Relaxed surfaces of ZrNiSn (P63mc)

Miller indices refer to the conventional cell with roughly a = 4.3 Å, c = 6.9 Å. A slab's termination, or an adsorbate's site, needn't be the most stable one. Unless it was free, the lattice is the bulk crystal's, which may come from another functional.

A (10-12) slab (10 Ni, 10 Sn and 10 Zr atoms), relaxed in r2SCAN with the first 8 atoms held:
30
Lattice="4.3096 0 0 0 10.1606 0 0 0 26.5504" pbc="T T F"
Sn 2.155 6.803 11.454
Ni 2.155 4.442 12.564
Sn 0 10.055 13.142
Ni 2.155 8.608 13.408
Zr 2.155 1.948 13.532
Zr 0 7.029 13.532
Sn 0 4.061 13.986
Ni 0 1.7 15.096
Sn 0 5.515 7.94
Zr 0 2.549 8.48
Zr 2.155 7.451 8.5
Ni 2.155 4.243 8.661
Sn 0 9.602 8.707
Ni 2.155 0.859 8.764
Ni 0 7.301 10.068
Sn 2.155 2.645 10.639
Ni 0 1.175 10.786
Zr 0 4.72 10.948
Zr 2.155 9.705 11.018
Sn 2.155 7.308 15.672
Ni 0 5.884 15.979
Zr 2.155 4.282 16.076
Zr 0 9.335 16.077
Sn 2.155 1.292 16.462
Ni 2.155 9.156 17.616
Ni 2.155 3.137 18.31
Zr 0 1.495 18.427
Sn 0 4.584 18.378
Zr 2.155 6.677 18.535
Sn 0 8.777 19.152

A (11-20) slab (10 Ni, 10 Sn and 10 Zr atoms), relaxed in r2SCAN:
30
Lattice="6.8936 0 0 0 7.4644 0 0 0 23.6191" pbc="T T F"
Sn 1.794 2.442 7.308
Sn 5.241 5.023 7.308
Zr 3.487 0.018 7.633
Zr 0.04 7.446 7.633
Ni 4.406 2.559 7.68
Ni 0.959 4.906 7.68
Ni 1.034 1.231 9.646
Zr 3.427 3.711 9.587
Zr 6.874 3.753 9.587
Ni 4.481 6.234 9.646
Sn 5.264 1.246 9.691
Sn 1.818 6.218 9.691
Zr 3.464 0.028 11.81
Sn 1.767 2.513 11.81
Ni 4.44 2.477 11.81
Ni 0.993 4.987 11.81
Sn 5.213 4.951 11.81
Zr 0.017 7.436 11.81
Sn 5.264 1.246 13.928
Sn 1.818 6.218 13.928
Ni 1.034 1.231 13.973
Zr 3.427 3.711 14.032
Zr 6.874 3.753 14.032
Ni 4.481 6.234 13.973
Ni 4.406 2.559 15.939
Ni 0.959 4.906 15.939
Zr 3.487 0.018 15.986
Zr 0.04 7.446 15.986
Sn 1.794 2.442 16.311
Sn 5.241 5.023 16.311

A (10-10) slab (16 Ni, 16 Sn and 16 Zr atoms), relaxed in r2SCAN:
48
Lattice="6.8936 0 0 0 8.6191 0 0 0 29.9287" pbc="T T F"
Zr 6.497 4.696 8.298
Sn 3.979 6.459 8.268
Zr 6.497 8.223 8.298
Sn 5.081 2.149 8.488
Ni 0.867 2.149 8.877
Ni 1.384 6.459 8.881
Sn 2.035 0.077 9.917
Sn 2.035 4.222 9.917
Ni 4.692 4.375 9.969
Ni 4.692 8.543 9.969
Zr 0.038 2.149 11.1
Zr 0.056 6.459 11.074
Zr 3.571 2.149 11.24
Zr 3.509 6.459 11.281
Ni 1.082 4.321 12.434
Ni 1.082 8.597 12.434
Sn 5.34 4.311 12.463
Sn 5.34 8.607 12.463
Sn 1.816 2.149 13.652
Ni 4.521 2.149 13.712
Sn 1.811 6.459 13.684
Ni 4.516 6.459 13.704
Zr 3.517 0.004 14.918
Zr 3.517 4.295 14.918
Zr 0.071 0.004 14.955
Zr 0.071 4.295 14.955
Ni 1.074 2.149 16.16
Sn 5.263 2.149 16.22
Ni 1.069 6.459 16.168
Sn 5.258 6.459 16.188
Sn 1.893 4.311 17.409
Ni 4.528 4.321 17.439
Sn 1.893 8.607 17.409
Ni 4.528 8.597 17.439
Zr 0.124 2.149 18.632
Zr 0.062 6.459 18.591
Zr 3.485 2.149 18.772
Zr 3.502 6.459 18.798
Ni 1.245 4.375 19.903
Ni 1.245 8.543 19.903
Sn 5.482 0.077 19.955
Sn 5.482 4.222 19.955
Ni 4.314 2.149 20.995
Ni 4.831 6.459 20.991
Sn 1.634 2.149 21.384
Zr 3.051 4.696 21.575
Sn 0.533 6.459 21.604
Zr 3.051 8.223 21.575

A (11-24) slab (16 Ni, 16 Sn and 16 Zr atoms), relaxed in r2SCAN with the first 18 atoms held:
48
Lattice="7.4644 0 0 0 11.0368 0 0 0 25.0354" pbc="T T F"
Zr 0 0.952 10.772
Sn 1.244 3.739 10.806
Zr 0 6.471 10.772
Sn 6.22 9.257 10.806
Ni 2.488 1.565 11.538
Ni 4.976 7.083 11.538
Zr 3.732 4.788 12.118
Zr 3.732 10.306 12.118
Sn 4.976 2.056 12.152
Sn 2.488 7.574 12.152
Ni 1.244 5.4 12.883
Ni 6.22 10.919 12.883
Sn 1.244 0.373 13.498
Zr 0 3.105 13.463
Sn 6.22 5.892 13.498
Zr 0 8.623 13.463
Ni 4.976 3.718 14.229
Ni 2.488 9.236 14.229
Sn 6.252 1.639 7.966
Sn 1.212 7.158 7.966
Zr 7.351 4.411 8.154
Zr 0.113 9.93 8.154
Ni 1.247 2.163 8.744
Ni 6.217 7.681 8.744
Ni 2.331 4.946 8.897
Ni 5.134 10.465 8.897
Zr 3.809 2.687 9.371
Sn 4.841 5.495 9.355
Zr 3.656 8.205 9.371
Sn 2.623 11.014 9.355
Ni 6.213 3.365 10.202
Ni 1.251 8.883 10.202
Zr 3.767 1.401 14.799
Sn 2.419 4.213 14.827
Zr 3.697 6.919 14.799
Sn 5.045 9.732 14.827
Ni 1.312 2.04 15.556
Ni 6.153 7.559 15.556
Zr 7.266 5.265 16.161
Zr 0.198 10.783 16.161
Sn 6.39 2.484 16.335
Sn 1.075 8.002 16.335
Ni 4.959 0.415 16.74
Ni 2.505 5.934 16.74
Zr 3.971 3.649 17.203
Zr 3.493 9.168 17.203
Sn 2.564 0.974 17.649
Sn 4.901 6.493 17.649

A (10-12) slab (20 Ni, 20 Sn and 20 Zr atoms), relaxed in r2SCAN with the first 24 atoms held:
60
Lattice="4.3096 0 0 0 20.3212 0 0 0 27.6607" pbc="T T F"
Sn 2.155 6.803 11.454
Sn 2.155 16.964 11.454
Ni 2.155 4.442 12.564
Ni 2.155 14.602 12.564
Sn 0 10.055 13.142
Sn 0 20.216 13.142
Ni 2.155 8.608 13.408
Ni 2.155 18.769 13.408
Zr 2.155 1.948 13.532
Zr 0 7.029 13.532
Zr 2.155 12.109 13.532
Zr 0 17.189 13.532
Sn 0 4.061 13.986
Sn 0 14.222 13.986
Ni 0 1.7 15.096
Ni 0 11.86 15.096
Sn 2.155 7.314 15.674
Sn 2.155 17.474 15.674
Ni 0 5.866 15.94
Ni 0 16.027 15.94
Zr 2.155 4.287 16.064
Zr 0 9.367 16.064
Zr 2.155 14.447 16.064
Zr 0 19.528 16.064
Sn 0 5.507 7.927
Sn 0 15.63 7.961
Zr 0 2.542 8.48
Zr 2.155 7.417 8.514
Zr 2.155 17.593 8.5
Zr 0 12.699 8.579
Ni 2.155 14.317 8.646
Ni 2.155 4.25 8.672
Sn 0 19.748 8.706
Ni 2.155 0.852 8.766
Sn 0 9.635 8.78
Ni 0 7.29 10.064
Ni 0 17.45 10.07
Sn 2.155 2.641 10.64
Sn 2.155 12.777 10.647
Ni 0 1.17 10.779
Ni 0 11.356 10.829
Zr 0 4.719 10.944
Zr 2.155 9.724 10.976
Zr 0 14.875 10.967
Zr 2.155 19.861 11.015
Sn 2.155 1.315 16.458
Sn 2.155 11.454 16.456
Ni 2.155 9.164 17.616
Ni 2.155 19.362 17.614
Ni 2.155 3.185 18.305
Ni 2.155 13.233 18.297
Zr 0 1.567 18.405
Sn 0 4.621 18.369
Zr 0 11.617 18.43
Sn 0 14.672 18.358
Zr 2.155 6.679 18.535
Zr 2.155 16.893 18.531
Sn 0 8.754 19.145
Sn 0 19.117 19.225
Ni 0 16.691 19.884

A (20-23) slab (16 Ni, 16 Sn and 16 Zr atoms), relaxed in r2SCAN with the first 19 atoms held:
48
Lattice="4.3096 0 0 2.1548 17.7609 0 0 0 25.9574" pbc="T T F"
Ni 4.31 17.291 10.867
Zr 2.155 15.746 11.214
Sn 2.155 8.629 11.846
Zr 4.31 10.717 11.939
Ni 4.31 2.99 12.074
Sn 2.155 12.874 12.087
Ni 4.31 7.235 12.316
Zr 2.155 5.689 12.663
Sn 4.31 16.333 13.294
Zr 4.31 0.661 13.387
Sn 2.155 2.817 13.536
Ni 2.155 10.694 13.523
Ni 2.155 14.939 13.764
Zr 4.31 13.393 14.112
Sn 4.31 6.277 14.743
Zr 2.155 8.365 14.836
Ni 2.155 0.638 14.971
Sn 4.31 10.521 14.984
Ni 2.155 4.882 15.213
Sn 2.155 3.385 7.398
Zr 4.31 5.415 7.659
Sn 2.155 7.577 7.729
Ni 4.31 2.159 8.215
Zr 2.155 0.511 8.293
Ni 2.155 16.679 8.769
Sn 4.31 11.006 8.875
Sn 4.31 15.256 8.992
Zr 2.155 13.043 9.094
Ni 2.155 5.386 9.274
Ni 2.155 9.653 9.436
Zr 4.31 8.061 9.747
Sn 4.31 0.938 10.429
Zr 2.155 3.023 10.471
Ni 4.31 13.156 10.641
Sn 4.31 5.176 10.659
Zr 4.31 3.359 15.551
Zr 4.31 16.003 16.264
Sn 4.31 0.475 16.358
Ni 4.31 8.378 16.411
Sn 2.155 13.92 16.417
Ni 4.31 12.55 16.524
Zr 2.155 10.905 16.898
Zr 4.31 6.053 17.664
Ni 2.155 16.155 17.704
Sn 2.155 3.986 17.767
Ni 4.31 2.534 17.954
Sn 2.155 8.179 17.985
Zr 2.155 1.032 18.204

A (10-11) slab (10 Ni, 10 Sn and 10 Zr atoms), relaxed in r2SCAN with the first 12 atoms held:
30
Lattice="4.3096 0 0 2.1548 7.839 0 0 0 30.0218" pbc="T T F"
Ni 2.155 0.949 12.049
Ni 4.31 4.572 12.596
Zr 2.155 7.333 12.676
Sn 2.155 4.672 14.064
Zr 4.31 2.525 14.317
Sn 2.155 0.456 14.611
Ni 2.155 7.011 15.331
Ni 2.155 2.795 15.878
Zr 4.31 5.556 15.958
Sn 4.31 2.895 17.346
Zr 2.155 0.748 17.599
Sn 2.155 6.518 17.893
Sn 4.31 0.371 7.484
Zr 4.31 6.046 7.844
Sn 2.155 3.993 7.971
Ni 4.31 2.737 8.739
Zr 2.155 1.252 9.353
Ni 2.155 6.363 9.413
Sn 4.31 6.446 10.815
Zr 2.155 4.283 11.022
Sn 4.31 2.226 11.299
Ni 4.31 5.245 18.668
Ni 4.31 1.016 19.166
Zr 2.155 3.805 19.273
Sn 2.155 1.087 20.539
Zr 2.155 6.718 20.878
Sn 4.31 4.706 21.421
Ni 2.155 3.32 21.789
Zr 4.31 1.828 22.33
Ni 4.31 7.16 22.279

A (10-13) slab (12 Ni, 12 Sn and 12 Zr atoms), relaxed in r2SCAN with the first 14 atoms held:
36
Lattice="4.3096 0 0 2.1548 13.1485 0 0 0 26.6147" pbc="T T F"
Sn 2.155 5.61 11.288
Zr 2.155 8.609 11.413
Ni 4.31 10.183 11.596
Sn 2.155 11.655 11.614
Ni 2.155 3.079 11.923
Zr 2.155 0.446 12.392
Sn 4.31 2.432 13.245
Zr 4.31 5.431 13.37
Ni 2.155 7.005 13.553
Sn 4.31 8.477 13.571
Ni 2.155 13.05 13.879
Zr 2.155 10.417 14.349
Sn 4.31 12.403 15.201
Zr 2.155 2.253 15.327
Sn 4.31 5.019 7.604
Zr 4.31 2.07 7.695
Ni 2.155 3.579 8.022
Zr 2.155 6.813 8.527
Sn 4.31 8.867 9.157
Ni 2.155 10.303 9.32
Zr 4.31 11.846 9.425
Ni 4.31 0.172 9.538
Sn 2.155 1.671 9.688
Ni 4.31 6.376 10.028
Zr 4.31 3.68 10.412
Sn 2.155 5.322 15.549
Ni 4.31 3.811 15.594
Ni 4.31 9.949 15.897
Zr 4.31 7.382 16.303
Zr 2.155 12.129 17.135
Ni 2.155 0.679 17.326
Sn 2.155 9.255 17.385
Sn 4.31 1.995 17.652
Ni 2.155 6.671 17.747
Zr 2.155 3.909 18.157
Sn 4.31 5.811 18.815

A (20-23) slab (32 Ni, 32 Sn and 32 Zr atoms), relaxed in r2SCAN with the first 34 atoms held:
96
Lattice="8.6191 0 0 2.1548 17.7609 0 0 0 26.5887" pbc="T T F"
Ni 2.155 5.343 11.257
Ni 6.464 5.343 11.257
Sn 4.31 15.226 11.27
Sn 8.619 15.226 11.27
Ni 2.155 9.587 11.498
Ni 6.464 9.587 11.498
Zr 4.31 8.042 11.846
Zr 8.619 8.042 11.846
Sn 4.31 0.925 12.477
Sn 8.619 0.925 12.477
Zr 2.155 3.013 12.57
Zr 6.464 3.013 12.57
Sn 4.31 5.17 12.718
Sn 8.619 5.17 12.718
Ni 4.31 13.047 12.705
Ni 8.619 13.047 12.705
Ni 4.31 17.291 12.947
Ni 8.619 17.291 12.947
Zr 2.155 15.746 13.294
Zr 6.464 15.746 13.294
Sn 2.155 8.629 13.926
Sn 6.464 8.629 13.926
Zr 4.31 10.717 14.019
Zr 8.619 10.717 14.019
Ni 4.31 2.99 14.154
Ni 8.619 2.99 14.154
Sn 2.155 12.874 14.167
Sn 6.464 12.874 14.167
Ni 4.31 7.235 14.395
Ni 8.619 7.235 14.395
Zr 2.155 5.689 14.743
Zr 6.464 5.689 14.743
Sn 4.31 16.333 15.374
Sn 8.619 16.333 15.374
Zr 8.619 2.659 7.833
Sn 2.098 13.421 8.017
Sn 6.519 13.387 7.983
Zr 4.368 15.388 8.279
Zr 8.566 15.454 8.272
Sn 2.163 17.564 8.265
Sn 6.458 17.584 8.311
Ni 8.618 12.019 8.76
Zr 6.393 10.547 8.944
Zr 2.228 10.56 8.931
Ni 4.312 12.381 8.932
Ni 4.309 8.808 9.413
Ni 8.623 9.093 9.362
Sn 2.258 3.313 9.475
Sn 6.36 3.313 9.473
Sn 2.098 7.55 9.635
Sn 6.523 7.547 9.638
Zr 8.62 5.35 9.699
Zr 4.309 5.533 9.744
Ni 2.154 15.466 9.835
Ni 6.464 15.416 9.895
Ni 4.308 1.845 10.066
Ni 8.619 1.94 10.083
Zr 2.165 0.325 10.378
Zr 6.454 0.333 10.376
Sn 4.305 10.98 11.064
Sn 8.624 11.006 11.07
Zr 2.165 13.088 11.087
Zr 6.455 13.066 11.09
Zr 4.31 0.622 15.469
Zr 8.619 0.61 15.49
Sn 2.154 2.772 15.545
Sn 6.465 2.77 15.543
Ni 2.156 10.664 15.484
Ni 6.465 10.8 15.782
Ni 2.155 14.987 15.88
Ni 6.464 15.013 15.864
Zr 4.358 13.412 16.193
Zr 8.571 13.413 16.192
Zr 2.158 8.244 16.849
Zr 6.46 8.347 16.81
Ni 6.46 0.701 17.048
Sn 4.316 6.19 17.032
Sn 8.611 6.204 17.024
Ni 2.161 0.703 17.052
Ni 2.156 4.805 17.113
Ni 6.462 4.79 17.12
Sn 3.994 10.614 17.195
Sn 8.938 10.615 17.192
Zr 4.309 3.171 17.484
Zr 8.619 3.209 17.473
Ni 4.521 8.425 18.271
Ni 8.397 8.433 18.27
Zr 4.176 16.141 18.286
Zr 8.754 16.142 18.287
Zr 6.467 11.195 18.434
Sn 2.155 14.015 18.385
Ni 4.381 12.838 18.526
Ni 8.549 12.839 18.525
Sn 6.465 14.246 18.467
Sn 4.311 0.412 18.587
Sn 8.62 0.552 18.649

A (21-33) slab (18 Ni, 18 Sn and 18 Zr atoms), relaxed in r2SCAN with the first 23 atoms held:
54
Lattice="8.1298 0 0 -1.1422 11.3447 0 0 0 26.2096" pbc="T T F"
Sn 5.076 11.152 11.107
Zr -0.488 4.862 11.184
Ni 0.344 7.402 11.296
Sn 1.011 9.924 11.307
Ni 4.409 6.174 11.496
Zr 3.577 1.179 11.785
Sn 5.076 3.785 12.309
Zr 6.5 8.84 12.386
Ni 0.344 0.035 12.498
Sn 1.011 2.557 12.509
Ni 3.267 10.151 12.699
Zr 2.435 5.156 12.987
Sn 3.933 7.763 13.511
Zr 6.5 1.473 13.588
Ni 7.331 4.012 13.7
Sn -0.131 6.535 13.711
Ni 3.267 2.785 13.901
Zr 1.293 9.134 14.189
Sn 3.933 0.396 14.713
Zr 5.358 5.451 14.79
Ni 6.189 7.99 14.903
Sn 6.856 10.513 14.913
Ni 2.124 6.762 15.103
Sn -0.802 10.596 7.618
Sn 3.319 9.491 7.828
Zr 5.861 0.741 8.253
Sn 7.403 3.263 8.631
Sn 3.247 1.99 8.788
Zr 0.651 8.324 8.833
Ni 1.419 10.831 8.956
Ni 5.506 9.558 9.146
Zr 4.746 4.426 9.419
Sn 6.195 7.161 9.816
Zr 0.62 0.964 10.009
Sn 2.166 5.904 10.017
Ni 1.504 3.429 10.105
Ni 5.623 2.186 10.39
Zr 3.535 8.486 10.619
Zr 1.228 1.813 15.368
Zr 4.17 9.451 15.939
Sn 2.972 4.224 16.147
Ni 6.137 0.507 16.175
Ni 1.014 10.816 16.301
Sn 6.692 2.968 16.446
Zr 0.126 5.504 16.415
Ni 0.645 8.148 16.777
Ni 5.231 4.992 17.133
Zr 4 1.293 17.326
Ni 0.993 3.199 17.335
Zr 3.018 6.958 17.441
Sn 6.121 7.353 17.5
Zr -0.952 10.101 17.719
Ni 4.426 9.212 18.236
Sn 1.932 9.75 18.468

A (31-40) slab (20 Ni, 20 Sn and 20 Zr atoms), relaxed in r2SCAN:
60
Lattice="6.8936 0 0 0 15.5383 0 0 0 26.3863" pbc="T T F"
Sn 5.233 13.069 8.108
Zr 6.512 0.154 8.366
Ni 0.95 13.093 8.453
Sn 1.809 10.674 8.686
Sn 4.037 1.883 8.793
Ni 4.437 10.843 9.074
Zr 6.552 3.602 9.169
Ni 1.397 1.749 9.369
Zr 0.098 8.442 9.724
Zr 3.449 8.465 9.696
Sn 2.037 14.874 9.883
Ni 4.694 15.022 9.93
Sn 5.178 6.055 10.027
Ni 0.928 6.003 10.325
Zr 3.458 12.45 10.599
Zr 0.033 12.555 10.588
Ni 4.713 3.538 10.882
Sn 2.027 3.704 10.878
Ni 1.114 10.159 11.317
Sn 5.292 10.164 11.395
Zr 0.007 1.214 11.47
Zr 3.47 1.214 11.712
Sn 1.855 7.761 12.036
Ni 4.512 7.766 11.961
Sn 5.219 14.335 12.349
Ni 1.028 14.363 12.321
Zr 0.028 5.365 12.565
Zr 3.569 5.387 12.648
Sn 1.857 11.981 13.042
Ni 4.509 11.963 13.097
Ni 1.063 2.977 13.29
Sn 5.303 2.959 13.344
Zr 0.122 9.554 13.739
Zr 3.475 9.576 13.821
Sn 1.773 0.606 14.038
Ni 4.474 0.577 14.066
Ni 1.066 7.174 14.426
Sn 5.302 7.18 14.351
Zr 0.023 13.727 14.675
Zr 3.454 13.727 14.917
Sn 1.846 4.777 14.992
Ni 4.561 4.782 15.069
Sn 5.474 11.237 15.509
Ni 1.266 11.403 15.504
Zr 3.48 2.386 15.799
Zr 0.011 2.491 15.788
Ni 4.375 8.938 16.062
Sn 1.732 8.886 16.359
Sn 5.484 0.066 16.503
Ni 1.247 15.457 16.457
Zr 0.002 6.476 16.69
Zr 3.545 6.498 16.663
Ni 4.844 13.192 17.017
Zr 3.105 11.339 17.217
Ni 0.99 4.098 17.312
Sn 0.59 13.057 17.593
Sn 5.255 4.267 17.7
Ni 4.396 1.848 17.933
Zr 3.066 14.786 18.02
Sn 1.786 1.872 18.278
